Relaxed structures: R-3m CuGaO2(11-20) on P63/mmc WSe2(0001)

2 cells of CuGaO2(11-20) on 6 of WSe2(0001), with [2-201] along [11-20]; the film is strained by −0.2% and −3.5% in the plane and +1.6% along its normal. The learned potential PET-MAD placed the film on the substrate, for up to three pairs of terminations. DFT then relaxed up to 6 Å on each side of the interface, with the rest of the substrate held and the rest of the film rigid, and the same atoms of each slab alone.

The interface (30 Cu, 30 Ga, 60 O, 48 Se and 24 W atoms), relaxed in r2SCAN+rVV10:
192
Lattice="-6.5986 0 0 1.6497 -8.5719 0 0 0 60.48" pbc="T T F"
Se -3.293 -7.626 6.776
Se 0.006 -7.626 6.776
Se -4.942 -4.769 6.776
Se -1.643 -4.769 6.776
Se -3.293 -1.912 6.776
Se 0.006 -1.912 6.776
W -4.945 -6.674 8.439
W -1.646 -6.674 8.439
W -3.296 -3.816 8.439
W 0.004 -3.816 8.439
W -4.945 -0.959 8.439
W -1.646 -0.959 8.439
Se -3.296 -7.627 10.1
Se 0.004 -7.627 10.1
Se -4.945 -4.769 10.1
Se -1.646 -4.769 10.1
Se -3.296 -1.912 10.1
Se 0.004 -1.912 10.1
Se -4.949 -6.667 13.416
Se -1.65 -6.667 13.416
Se -3.299 -3.81 13.416
Se 0 -3.81 13.416
Se -4.949 -0.952 13.416
Se -1.65 -0.952 13.416
W -3.299 -7.619 15.082
W 0 -7.619 15.082
W -4.949 -4.762 15.082
W -1.65 -4.762 15.082
W -3.299 -1.905 15.082
W 0 -1.905 15.082
Se -4.949 -6.667 16.748
Se -1.65 -6.667 16.748
Se -3.299 -3.81 16.748
Se 0 -3.81 16.748
Se -4.949 -0.952 16.748
Se -1.65 -0.952 16.748
Se -3.299 -7.619 19.957
Se 0 -7.619 19.957
Se -4.949 -4.762 19.957
Se -1.65 -4.762 19.957
Se -3.299 -1.905 19.957
Se 0 -1.905 19.957
W -4.949 -6.667 21.624
W -1.65 -6.667 21.624
W -3.299 -3.81 21.624
W 0 -3.81 21.624
W -4.949 -0.952 21.624
W -1.65 -0.952 21.624
Se -3.299 -7.619 23.29
Se 0 -7.619 23.29
Se -4.949 -4.762 23.29
Se -1.65 -4.762 23.29
Se -3.299 -1.905 23.29
Se 0 -1.905 23.29
Se -4.988 -6.667 26.565
Se -1.698 -6.665 26.577
Se -3.346 -3.804 26.575
Se -0.045 -3.816 26.554
Se -1.712 -0.953 26.561
Se -4.998 -0.947 26.575
W -3.354 -7.614 28.247
W -0.037 -7.621 28.227
W -4.998 -4.764 28.234
W -1.689 -4.753 28.235
W -3.351 -1.904 28.247
W -0.064 -1.911 28.218
Se -4.997 -6.664 29.907
Se -1.674 -6.661 29.892
Se -3.348 -3.812 29.918
Se -0.041 -3.802 29.89
Se -5.032 -0.964 29.891
Se -1.697 -0.952 29.901
O -3.043 -6.808 32.708
O 0.229 -5.188 32.65
O -0.506 -2.501 32.658
O -3.83 -0.885 32.715
Cu -4.708 -6.005 32.779
Ga -1.4 -6.006 32.815
Ga -5.473 -1.689 32.825
Cu -2.168 -1.687 32.785
Ga -2.614 -8.13 34.109
Ga -0.14 -3.847 34.067
O -0.909 -7.244 34.209
O -1.845 -4.73 34.196
O -5.032 -2.965 34.202
O -5.968 -0.447 34.21
Cu 0.685 -8.132 34.267
Cu -3.438 -3.847 34.265
O -3.075 -6.908 35.673
Cu -4.677 -5.986 35.661
Ga -1.375 -5.984 35.703
O 0.323 -5.063 35.656
O -0.603 -2.628 35.656
Ga -5.504 -1.706 35.706
Cu -2.202 -1.705 35.664
O -3.804 -0.782 35.675
Ga -2.616 -8.131 37.16
Cu 0.684 -8.132 37.184
O -0.905 -7.207 37.179
O -1.849 -4.767 37.178
Cu -3.44 -3.846 37.181
Ga -0.141 -3.845 37.152
O -5.031 -2.924 37.179
O -5.976 -0.484 37.18
O -3.081 -6.91 38.666
Cu -4.675 -5.983 38.666
Ga -1.378 -5.989 38.666
O 0.325 -5.065 38.667
O -0.607 -2.625 38.666
Ga -5.502 -1.703 38.666
Cu -2.2 -1.697 38.666
O -3.799 -0.779 38.667
Ga -2.615 -8.132 40.17
Cu 0.686 -8.126 40.17
O -0.912 -7.208 40.17
O -1.844 -4.768 40.17
Cu -3.438 -3.84 40.17
Ga -0.141 -3.846 40.17
O -5.036 -2.922 40.17
O -5.968 -0.482 40.17
O -3.081 -6.91 41.674
Cu -4.675 -5.983 41.674
Ga -1.378 -5.989 41.674
O 0.325 -5.065 41.674
O -0.607 -2.625 41.674
Ga -5.502 -1.703 41.674
Cu -2.2 -1.697 41.674
O -3.799 -0.779 41.674
Ga -2.615 -8.132 43.178
Cu 0.686 -8.126 43.178
O -0.912 -7.208 43.178
O -1.844 -4.768 43.178
Cu -3.438 -3.84 43.178
Ga -0.141 -3.846 43.178
O -5.036 -2.922 43.178
O -5.968 -0.482 43.178
O -3.081 -6.91 44.682
Cu -4.675 -5.983 44.682
Ga -1.378 -5.989 44.682
O 0.325 -5.065 44.682
O -0.607 -2.625 44.682
Ga -5.502 -1.703 44.682
Cu -2.2 -1.697 44.682
O -3.799 -0.779 44.682
Ga -2.615 -8.132 46.185
Cu 0.686 -8.126 46.186
O -0.912 -7.208 46.186
O -1.844 -4.768 46.186
Cu -3.438 -3.84 46.186
Ga -0.141 -3.846 46.185
O -5.036 -2.922 46.186
O -5.968 -0.482 46.186
O -3.081 -6.91 47.69
Cu -4.675 -5.983 47.689
Ga -1.378 -5.989 47.689
O 0.325 -5.065 47.69
O -0.607 -2.625 47.69
Ga -5.502 -1.703 47.689
Cu -2.2 -1.697 47.689
O -3.799 -0.779 47.69
Ga -2.616 -8.131 49.206
Cu 0.684 -8.131 49.174
O -0.908 -7.21 49.171
O -1.848 -4.767 49.17
Cu -3.44 -3.845 49.174
Ga -0.142 -3.845 49.206
O -5.032 -2.924 49.171
O -5.973 -0.481 49.17
Ga -1.379 -5.988 50.647
Ga -5.503 -1.702 50.647
O -3.075 -6.909 50.695
Cu -4.677 -5.985 50.683
O 0.318 -5.067 50.695
O -0.601 -2.623 50.695
Cu -2.202 -1.699 50.683
O -3.807 -0.781 50.695
Cu 0.681 -8.133 52.073
O -0.919 -7.254 52.144
O -1.841 -4.723 52.142
Cu -3.443 -3.847 52.073
O -5.043 -2.969 52.144
O -5.966 -0.437 52.142
Ga -2.619 -8.131 52.29
Ga -0.144 -3.845 52.29
Ga -1.379 -5.989 53.518
Ga -5.503 -1.703 53.518
Cu -4.679 -5.984 53.563
Cu -2.204 -1.698 53.563
O -3.008 -6.787 53.705
O 0.246 -5.186 53.707
O -0.533 -2.501 53.705
O -3.878 -0.9 53.707

The strained slab of R-3m CuGaO2(11-20) alone (30 Cu, 30 Ga and 60 O atoms), relaxed in r2SCAN+rVV10:
120
Lattice="-6.5986 0 0 1.6497 -8.5719 0 0 0 34.56" pbc="T T F"
O -3.007 -6.787 6.745
O 0.237 -5.19 6.745
O -0.532 -2.501 6.746
O -3.887 -0.904 6.745
Cu -4.684 -5.988 6.886
Cu -2.209 -1.702 6.887
Ga -1.385 -5.989 6.953
Ga -5.508 -1.703 6.953
Ga -2.622 -8.132 8.173
Ga -0.147 -3.846 8.173
O -0.92 -7.254 8.316
O -1.848 -4.724 8.317
O -5.045 -2.968 8.316
O -5.972 -0.438 8.316
Cu 0.677 -8.133 8.382
Cu -3.447 -3.846 8.382
O -3.082 -6.911 9.76
Cu -4.683 -5.989 9.765
Ga -1.384 -5.989 9.816
O 0.314 -5.067 9.76
O -0.607 -2.625 9.76
Ga -5.507 -1.703 9.817
Cu -2.208 -1.703 9.765
O -3.809 -0.781 9.76
Ga -2.621 -8.132 11.256
Cu 0.679 -8.133 11.287
O -0.912 -7.21 11.282
O -1.855 -4.769 11.283
Cu -3.446 -3.847 11.287
Ga -0.147 -3.846 11.256
O -5.037 -2.925 11.282
O -5.979 -0.483 11.283
O -3.086 -6.912 12.769
Cu -4.68 -5.984 12.768
Ga -1.383 -5.991 12.768
O 0.32 -5.067 12.769
O -0.612 -2.626 12.769
Ga -5.507 -1.705 12.768
Cu -2.205 -1.699 12.768
O -3.804 -0.781 12.769
Ga -2.62 -8.134 14.272
Cu 0.681 -8.127 14.272
O -0.917 -7.209 14.273
O -1.849 -4.769 14.272
Cu -3.443 -3.842 14.272
Ga -0.146 -3.848 14.272
O -5.041 -2.924 14.273
O -5.973 -0.483 14.272
O -3.086 -6.912 15.776
Cu -4.68 -5.984 15.776
Ga -1.383 -5.991 15.776
O 0.32 -5.067 15.777
O -0.612 -2.626 15.776
Ga -5.507 -1.705 15.776
Cu -2.205 -1.699 15.776
O -3.804 -0.781 15.777
Ga -2.62 -8.134 17.28
Cu 0.681 -8.127 17.28
O -0.917 -7.209 17.28
O -1.849 -4.769 17.28
Cu -3.443 -3.842 17.28
Ga -0.146 -3.848 17.28
O -5.041 -2.924 17.28
O -5.973 -0.483 17.28
O -3.086 -6.912 18.784
Cu -4.68 -5.984 18.784
Ga -1.383 -5.991 18.784
O 0.32 -5.067 18.784
O -0.612 -2.626 18.784
Ga -5.507 -1.705 18.784
Cu -2.205 -1.699 18.784
O -3.804 -0.781 18.784
Ga -2.62 -8.134 20.288
Cu 0.681 -8.127 20.288
O -0.917 -7.209 20.288
O -1.849 -4.769 20.288
Cu -3.443 -3.842 20.288
Ga -0.146 -3.848 20.288
O -5.041 -2.924 20.288
O -5.973 -0.483 20.288
O -3.086 -6.912 21.792
Cu -4.68 -5.984 21.792
Ga -1.383 -5.991 21.791
O 0.32 -5.067 21.792
O -0.612 -2.626 21.792
Ga -5.507 -1.705 21.791
Cu -2.205 -1.699 21.792
O -3.804 -0.781 21.792
Ga -2.621 -8.132 23.308
Cu 0.679 -8.132 23.277
O -0.913 -7.211 23.273
O -1.853 -4.768 23.272
Cu -3.445 -3.846 23.277
Ga -0.147 -3.846 23.308
O -5.037 -2.925 23.273
O -5.977 -0.482 23.272
Ga -1.384 -5.989 24.749
Ga -5.508 -1.703 24.749
O -3.08 -6.91 24.797
Cu -4.682 -5.986 24.786
O 0.313 -5.068 24.797
O -0.606 -2.624 24.797
Cu -2.207 -1.7 24.786
O -3.811 -0.782 24.797
Cu 0.676 -8.134 26.175
O -0.924 -7.256 26.246
O -1.846 -4.724 26.244
Cu -3.448 -3.848 26.175
O -5.048 -2.97 26.246
O -5.97 -0.438 26.244
Ga -2.624 -8.132 26.392
Ga -0.149 -3.846 26.392
Ga -1.384 -5.991 27.62
Ga -5.508 -1.705 27.62
Cu -4.684 -5.985 27.665
Cu -2.209 -1.699 27.665
O -3.013 -6.788 27.807
O 0.241 -5.188 27.81
O -0.538 -2.502 27.807
O -3.883 -0.902 27.81
